Relaxed structures from a DFT study of a Si dangling bond (backed by three Si, a centre of the Pb family) near the interface of HfO2/SiO2 on Si(110)

They can include metastable forms and reference structures, such as a clean host or a free molecule. Learned potentials proposed many of the starting structures, and made any amorphous part.

A periodic cell (H7Hf68O260Si244, charge -1), relaxed in HSE06:
579
Lattice="10.8885 11.549 0 -10.8885 11.549 0 -0.6497 0.8591 35.8661" pbc="T T T"
Si 2.324 5.752 0.209
Si 2.402 17.407 0.196
Si 0.892 3.914 0.291
Si -2.846 5.997 0.289
Si 1.185 7.862 0.338
Si -4.166 7.967 0.281
Si 6.707 7.973 0.284
Si 2.539 9.833 0.261
Si -8.34 9.882 0.27
Si -2.992 10.041 0.35
Si 7.899 10.033 0.342
Si -2.872 17.55 0.302
Si 1.186 19.469 0.336
Si -4.129 15.514 0.372
Si 6.786 15.509 0.357
Si -4.398 11.934 0.532
Si 6.518 11.939 0.54
Si -2.786 13.599 0.531
Si 8.138 13.601 0.53
Si 2.594 13.676 0.484
Si -8.378 13.793 0.459
Si -9.64 11.808 0.573
Si 1.241 11.759 0.57
Si 1.121 15.487 0.559
Si 3.903 5.952 2.064
Si 3.94 17.509 2.092
Si -5.576 7.908 2.196
Si 5.297 7.889 2.197
Si -6.989 9.8 2.232
Si 3.895 9.792 2.227
Si -1.515 5.945 2.272
Si -0.171 7.911 2.285
Si -1.559 9.85 2.275
Si -6.989 13.732 2.348
Si -5.555 15.614 2.281
Si 5.366 15.613 2.276
Si -1.547 17.53 2.286
Si -0.167 19.47 2.291
Si -1.552 21.41 2.268
Si -1.42 2.129 2.43
Si -0.107 4.05 2.365
Si 5.186 11.749 2.407
Si -5.72 11.771 2.408
Si -1.45 13.644 2.429
Si 3.943 13.724 2.387
Si -0.119 0.181 2.453
Si -0.122 11.716 2.456
Si -0.195 15.604 2.456
Si 2.591 5.976 4.106
Si 2.594 17.535 4.115
Si -2.863 5.989 4.196
Si -4.257 7.884 4.165
Si 1.191 7.883 4.205
Si 6.62 7.895 4.163
Si -8.319 9.799 4.198
Si -2.895 9.81 4.212
Si 2.568 9.788 4.197
Si 7.998 9.807 4.207
Si -4.251 11.734 4.239
Si 6.65 11.737 4.243
Si -4.233 15.619 4.223
Si 6.672 15.619 4.229
Si -2.885 17.543 4.213
Si 1.195 19.442 4.21
Si 1.196 4.088 4.29
Si -9.637 11.742 4.304
Si 1.252 11.73 4.306
Si -8.345 13.717 4.26
Si -2.908 13.668 4.263
Si 2.545 13.704 4.269
Si 7.998 13.669 4.254
Si 1.212 15.637 4.31
Si -1.524 5.981 6.133
Si 3.911 5.978 6.085
Si -5.603 7.889 6.094
Si -0.146 7.889 6.144
Si 5.28 7.887 6.096
Si -6.949 9.812 6.123
Si -1.526 9.806 6.139
Si 3.938 9.811 6.122
Si -5.61 11.75 6.144
Si 5.283 11.746 6.143
Si -6.957 13.685 6.147
Si -5.605 15.611 6.131
Si 5.29 15.61 6.129
Si -1.527 17.535 6.137
Si 3.919 17.526 6.092
Si -0.148 19.442 6.146
Si -1.525 21.361 6.138
Si -1.517 2.131 6.177
Si -0.158 4.065 6.213
Si -0.167 11.74 6.157
Si 10.725 11.743 6.157
Si -1.52 13.676 6.176
Si 3.939 13.684 6.154
Si -0.165 15.615 6.219
Si -2.897 5.982 8.034
Si -4.276 7.887 8.026
Si 6.61 7.889 8.025
Si -9.659 11.745 8.024
Si 1.229 11.743 8.024
Si -2.9 17.532 8.038
Si 1.208 4.05 8.136
Si 2.58 5.963 8.058
Si 1.231 7.901 8.054
Si -8.302 9.823 8.058
Si -2.913 9.808 8.056
Si 2.585 9.821 8.058
Si 7.976 9.808 8.055
Si -4.256 11.752 8.059
Si 6.634 11.753 8.06
Si -8.314 13.683 8.066
Si -2.889 13.679 8.101
Si 2.575 13.68 8.069
Si 8.003 13.679 8.101
Si -4.252 15.6 8.055
Si 1.212 15.599 8.136
Si 6.64 15.6 8.056
Si 2.58 17.514 8.06
Si 1.232 19.452 8.055
Si -1.473 5.996 9.897
Si -5.641 7.886 9.946
Si 5.247 7.885 9.947
Si -0.19 11.728 9.86
Si -1.473 17.546 9.898
Si -0.189 23.278 9.86
Si -1.482 2.124 10.009
Si 3.913 5.931 10.024
Si -0.136 7.916 9.959
Si -6.978 9.826 10.023
Si -1.535 9.815 9.964
Si 3.91 9.825 10.023
Si -5.622 11.753 9.97
Si 5.267 11.752 9.97
Si -6.996 13.686 10.015
Si -1.484 13.672 10.008
Si 3.894 13.686 10.017
Si -5.583 15.577 9.997
Si 5.307 15.577 9.997
Si 3.915 17.48 10.025
Si -0.137 19.467 9.959
Si -1.534 21.366 9.963
Si -0.159 4.072 10.067
Si -0.161 15.621 10.064
Si -9.767 11.732 11.745
Si 1.121 11.731 11.745
Si -2.801 5.999 11.785
Si -4.187 7.878 11.773
Si 6.702 7.879 11.772
Si -4.221 11.769 11.842
Si 6.668 11.769 11.842
Si -8.52 13.717 11.845
Si 2.368 13.716 11.845
Si -4.034 15.573 11.793
Si 6.855 15.573 11.793
Si -2.802 17.548 11.785
Si 1.241 7.865 11.869
Si -2.857 9.825 11.923
Si 8.031 9.825 11.922
Si 1.242 19.415 11.868
Si 2.544 5.938 11.98
Si -8.371 9.842 11.957
Si 2.517 9.841 11.957
Si -2.785 13.607 11.969
Si 8.105 13.607 11.969
Si 2.544 17.487 11.979
Si 1.029 4.068 12.121
Si 1.029 15.617 12.118
Si -5.514 15.651 13.519
Si 5.374 15.651 13.518
Si -5.736 11.981 13.593
Si 5.152 11.981 13.593
Si -7.049 13.893 13.589
Si 3.839 13.892 13.589
Si -5.508 8.007 13.669
Si 5.38 8.007 13.669
Si -6.796 9.921 13.729
Si 4.092 9.921 13.728
Si -0.139 11.708 13.689
Si -0.139 23.258 13.689
Si -1.61 5.99 13.788
Si 4.071 6.004 13.789
Si -0.084 7.78 13.771
Si -1.407 9.685 13.823
Si -1.61 17.54 13.787
Si 4.071 17.553 13.789
Si -0.084 19.33 13.77
Si -1.407 21.235 13.822
Si -1.672 1.897 14.098
Si -0.448 3.987 14.135
Si -1.673 13.444 14.097
Si -0.45 15.536 14.134
O -9.669 11.856 14.667
O 1.22 11.856 14.666
H -5.019 12.227 14.846
H 5.869 12.228 14.846
H -2.598 6.2 14.883
H -2.597 17.75 14.883
O -4.547 8.337 14.961
O 6.342 8.338 14.96
O -7.591 14.331 15.119
O 3.297 14.331 15.118
O 0.817 7.798 15.181
O -5.253 15.509 15.189
O 5.635 15.508 15.188
O 0.818 19.348 15.179
O 3.512 5.476 15.281
O -2.148 9.333 15.262
O 3.511 17.024 15.281
O -2.147 20.882 15.261
O -7.045 9.708 15.356
O 3.844 9.707 15.356
O -2.641 13.023 15.394
O 8.247 13.024 15.394
O 0.232 4.225 15.649
O 0.231 15.774 15.647
Si -6.776 15.583 15.832
Si 4.112 15.583 15.832
Si -3.62 9.231 15.925
Si 7.269 9.232 15.924
O -4.039 10.792 16.112
O 6.85 10.793 16.111
Si -9.646 11.528 16.234
Si 1.242 11.528 16.233
O 0.418 10.146 16.378
O 0.418 21.695 16.377
Si 0.91 8.617 16.558
Si -3.268 12.135 16.621
Si 7.621 12.136 16.62
Si 0.91 20.166 16.556
Si -7.457 9.901 16.881
Si 3.432 9.902 16.881
O -8.204 11.34 16.923
O 2.685 11.34 16.921
O -10.386 12.69 17.013
O 0.504 12.691 17.012
Si -0.146 4.494 17.184
O 2.406 8.671 17.173
Si -0.147 16.042 17.182
O 2.406 20.22 17.172
O -1.502 5.374 17.35
O -3.7 8.496 17.347
O 7.187 8.497 17.346
O -1.503 16.922 17.349
O -6.839 15.47 17.422
O 4.05 15.471 17.422
O -4.346 12.97 17.523
O 6.543 12.97 17.523
O -2.098 11.654 17.636
O 8.791 11.654 17.636
O -0.056 8.023 17.68
O -0.057 19.571 17.677
O -0.475 3.159 18.026
O 1.039 5.251 17.988
O -0.477 14.708 18.025
O 1.037 16.799 17.987
O -6.378 9.911 18.088
O 4.511 9.912 18.087
Si 0.477 1.927 18.395
Si 0.477 13.476 18.395
O -3.84 5.891 18.642
O -3.842 17.441 18.64
Si -2.252 5.755 18.705
Si -2.254 17.304 18.703
O -8.956 13.864 19.003
O 1.932 13.866 19.003
Si -4.367 13.357 19.104
Si 6.522 13.357 19.104
O -1.908 7.33 19.156
Hf -4.033 7.944 19.175
Si -0.409 8.002 19.232
O -1.909 18.879 19.154
Hf -4.035 19.492 19.173
Si -0.41 19.55 19.229
O -3.582 14.723 19.34
O 7.307 14.723 19.341
Hf -7.235 15.266 19.336
Hf 3.654 15.267 19.336
Hf -1.764 11.136 19.488
Hf 9.124 11.136 19.488
O -0.105 1.016 19.638
Si 1.237 5.537 19.59
Si -6.662 9.489 19.648
Si 4.226 9.489 19.647
O -0.104 12.564 19.637
Si 1.236 17.086 19.589
O -6.112 7.915 19.668
O 4.775 7.914 19.666
O -5.874 13.61 19.745
O 5.015 13.61 19.745
O 2.822 5.564 19.817
O 2.821 17.113 19.815
O -3.166 9.629 19.878
O 7.722 9.628 19.876
O 0.581 6.979 19.983
O -0.51 9.44 19.964
O -3.618 12.17 19.965
O 7.271 12.17 19.966
O 0.581 18.529 19.98
O -0.511 20.988 19.963
O -1.898 4.991 20.087
O -8.149 9.807 20.133
O 2.739 9.808 20.132
O -1.901 16.541 20.086
O 0.566 4.367 20.472
O 0.563 15.919 20.473
O -5.875 16.34 20.498
O 5.014 16.341 20.499
Hf -3.899 4.56 20.722
O -5.645 10.139 20.717
O 5.244 10.138 20.716
Hf -3.9 16.108 20.721
O -4.189 6.729 21.012
O -4.191 18.277 21.01
Hf -9.276 13.015 21.067
Hf 1.612 13.014 21.066
O -7.886 14.498 21.123
O 3.002 14.499 21.122
Hf 4.489 6.65 21.419
Hf 4.493 18.201 21.422
O -1.851 11.294 21.527
O 9.037 11.291 21.527
Hf -3.972 10.772 21.596
Hf 6.917 10.77 21.595
O -7.716 12.034 21.795
O 3.173 12.035 21.794
Hf -0.797 4.661 21.922
Hf -0.798 16.221 21.923
O 3.089 7.973 22.022
O -10.166 11.203 21.985
O 0.722 11.204 21.985
Hf -6.299 13.655 21.978
Hf 4.59 13.656 21.975
O 3.093 19.523 22.025
O -1.346 7.462 22.103
Hf -8.402 10.002 22.142
Hf 2.486 10.001 22.141
O -4.502 14.617 22.06
O 6.387 14.618 22.06
O -1.346 19.003 22.101
Hf -0.896 9.444 22.234
Hf -0.897 20.987 22.231
O -2.815 5.035 22.515
O -2.82 16.585 22.517
O -3.099 9.22 22.596
O -5.233 12.009 22.626
O 5.657 12.01 22.624
O -3.097 20.765 22.592
O -1.445 2.886 22.702
O -1.442 14.444 22.704
O 1.012 2.162 22.818
O 3.397 5.584 22.791
Hf -3.154 7.13 22.811
O 1.013 13.71 22.817
O 3.399 17.134 22.791
Hf -3.158 18.678 22.81
O 0.948 8.788 22.942
O 0.948 20.335 22.94
O 0.514 5.557 22.98
O 0.519 17.107 22.983
O -5.282 7.402 23.103
O 5.604 7.402 23.101
Hf -0.752 12.437 23.237
Hf 10.138 12.432 23.237
Hf 1.779 6.981 23.449
Hf 1.782 18.531 23.45
O -7.135 14.446 23.717
O 3.755 14.446 23.715
O -7.107 10.021 23.762
O 3.781 10.021 23.759
Hf -3.317 14.46 23.752
Hf 7.571 14.454 23.753
O -1.094 10.504 23.893
O -2.66 12.536 23.874
O 8.229 12.528 23.877
O -1.094 22.047 23.89
O -4.917 16.234 24.454
O 5.973 16.231 24.454
Hf -6.882 16.395 24.532
Hf 4.009 16.393 24.531
Hf -6.012 8.492 24.625
Hf 4.876 8.492 24.624
O -4.613 10.125 24.633
O 6.277 10.124 24.628
Hf -5.926 11.679 24.579
Hf 4.962 11.677 24.575
O -2.56 6.707 24.749
Hf -8.981 13.85 24.738
Hf 1.909 13.85 24.735
O -2.56 18.263 24.75
O 3.332 7.113 24.827
O -4.84 13.419 24.802
O 6.05 13.416 24.803
O 3.332 18.662 24.831
O -10.692 12.706 25.006
O 0.195 12.71 25.006
O 2.086 4.281 25.266
O -7.762 12.331 25.257
O 3.126 12.329 25.253
O 2.088 15.829 25.266
O 0.69 6.8 25.356
Hf -2.619 10.531 25.411
Hf 8.272 10.534 25.408
O 0.69 18.35 25.359
O -2.946 3.516 25.649
O -2.947 15.07 25.65
Hf -3.747 5.442 26.018
O -5.029 7.085 26.001
O -1.224 9.181 25.978
Hf -3.748 16.996 26.017
O -5.03 18.636 25.998
O -1.216 20.736 25.982
Hf -1.092 7.311 26.115
Hf -1.092 18.866 26.116
O -1.985 12.015 26.464
O 8.903 12.017 26.464
O -6.389 9.229 26.595
O 4.5 9.23 26.593
O -5.646 11.809 26.638
O 5.24 11.805 26.633
O 3.889 5.416 26.654
Hf -4.458 13.901 26.746
Hf 6.434 13.891 26.748
O 3.892 16.962 26.654
Hf 1.75 5.677 26.809
Hf 1.753 17.226 26.807
O -9.291 13.604 26.887
O 1.6 13.604 26.884
Hf -0.095 12.077 27.048
O -3.536 9.868 27.084
O 7.355 9.868 27.079
Hf -10.983 12.077 27.05
O -6.487 14.119 27.208
O 4.405 14.113 27.211
O -2.309 6.13 27.325
O -2.307 17.68 27.326
O -9.154 10.838 27.378
O 1.733 10.837 27.374
Hf -7.642 12.357 27.418
Hf 3.245 12.351 27.413
O -4.665 15.829 27.412
O 6.228 15.818 27.414
Hf -6.435 7.338 27.464
Hf 4.452 7.339 27.463
O 0.143 4.68 27.574
O 2.441 7.545 27.605
O 0.145 16.229 27.575
O 2.441 19.091 27.608
Hf -5.186 10.21 27.922
Hf 5.706 10.211 27.918
O -0.128 7.42 27.975
O -0.13 18.97 27.979
Hf 1.115 9.04 28.278
Hf 1.115 20.591 28.277
Hf -6.493 15.74 28.438
Hf 4.398 15.736 28.435
O -0.428 1.767 28.476
O 2.456 4.557 28.475
O -0.494 10.464 28.48
O -4.057 13.19 28.51
O 6.83 13.156 28.505
O -0.426 13.317 28.475
O 2.459 16.104 28.474
O -0.496 22.009 28.483
Hf 1.03 3.055 28.713
Hf 1.035 14.6 28.707
O -5.557 8.506 28.939
O 5.343 8.505 28.931
Hf -1.127 5.681 28.992
O -6.605 11.444 29.016
O 4.28 11.437 29.012
Hf -1.123 17.227 28.988
O -5.995 17.619 29.034
O 4.9 17.614 29.031
O -8.259 13.387 29.267
O 2.626 13.38 29.266
O -2.642 4.627 29.73
O -2.84 11.307 29.664
O 8.056 11.292 29.685
O -2.637 16.178 29.737
Si -1.375 10.656 29.84
Si -1.362 22.202 29.851
Si -3.575 12.715 29.964
Si 7.312 12.701 29.967
O 0.181 4.353 30.133
O 1.743 8.947 30.076
O 0.189 15.895 30.137
O 1.74 20.506 30.078
O -1.67 9.188 30.337
O 4.672 14.842 30.328
O -6.213 14.852 30.333
O -1.637 20.735 30.366
O -1.179 6.764 30.638
Hf -5.538 7.226 30.645
Hf 5.36 7.232 30.643
Hf -6.786 12.696 30.599
Hf 4.098 12.686 30.596
O 8.325 13.748 30.628
O -2.554 13.751 30.633
O -1.163 18.301 30.644
O -0.471 11.498 30.871
O -4.861 12.463 30.897
O 6.023 12.451 30.897
O -0.45 23.05 30.869
O -3.679 7.582 31.036
O -3.665 19.135 31.028
Si -2.723 3.747 31.074
Si -2.72 15.298 31.08
Si -2.117 7.929 31.217
Si -2.102 19.466 31.22
O -6.906 8.396 31.384
O 3.997 8.412 31.373
Si 2.402 8.479 31.501
Si 2.39 20.041 31.504
O 0.419 2.328 31.625
O 0.421 13.87 31.641
Si 0.046 3.911 31.71
Si 0.049 15.452 31.71
Si -5.699 15.601 31.735
Si 5.186 15.595 31.727
O 4.828 17.142 31.705
O -6.04 17.152 31.709
O 1.827 7.03 31.916
O -4.102 15.45 31.887
O 6.782 15.454 31.878
O 1.786 18.6 31.923
O -1.506 4.089 32.105
O -7.579 11.775 32.131
O 3.294 11.775 32.13
Si -11.102 12.46 32.132
Si -0.224 12.452 32.136
O -1.5 15.64 32.112
O 1.109 4.666 32.648
O 1.991 9.516 32.653
O 1.103 16.215 32.662
O 1.992 21.077 32.661
O -1.914 8.369 32.756
O -6.466 14.67 32.836
O 4.428 14.659 32.833
O -1.9 19.873 32.769
O -1.603 12.664 32.943
O 9.292 12.655 32.937
Si -8.599 11.036 33.148
Si 2.28 11.023 33.144
O -10.006 11.812 33.102
O 0.866 11.79 33.104
Si 1.285 6.199 33.19
Si 1.283 17.749 33.191
O -0.203 6.649 33.581
O -0.188 18.164 33.675
Si -1.311 7.688 34.075
Si -1.307 19.227 34.103
O 2.249 6.427 34.484
Si -1.919 12.7 34.522
Si 8.965 12.674 34.514
Si -6.549 14.631 34.472
Si 4.368 14.615 34.466
O 2.266 17.965 34.48
O -8.143 10.937 34.708
O 2.737 10.927 34.704
O -2.491 6.912 34.856
O -2.71 11.337 34.913
O 8.15 11.314 34.882
O -2.729 14.043 34.942
O 8.158 14.017 34.935
O 2.826 14.624 34.947
O -8.084 14.658 34.946
O -2.467 18.444 34.904
H -5.719 8.796 34.957
O -0.617 8.813 35.005
H 5.163 8.796 34.955
O 5.05 13.25 35.018
O -5.862 13.261 35.017
O -5.76 15.971 34.96
O 5.133 15.963 34.959
O -0.615 20.377 35.004
O -0.514 1.163 35.25
O -0.497 12.793 35.239
H -0.472 16.175 35.286
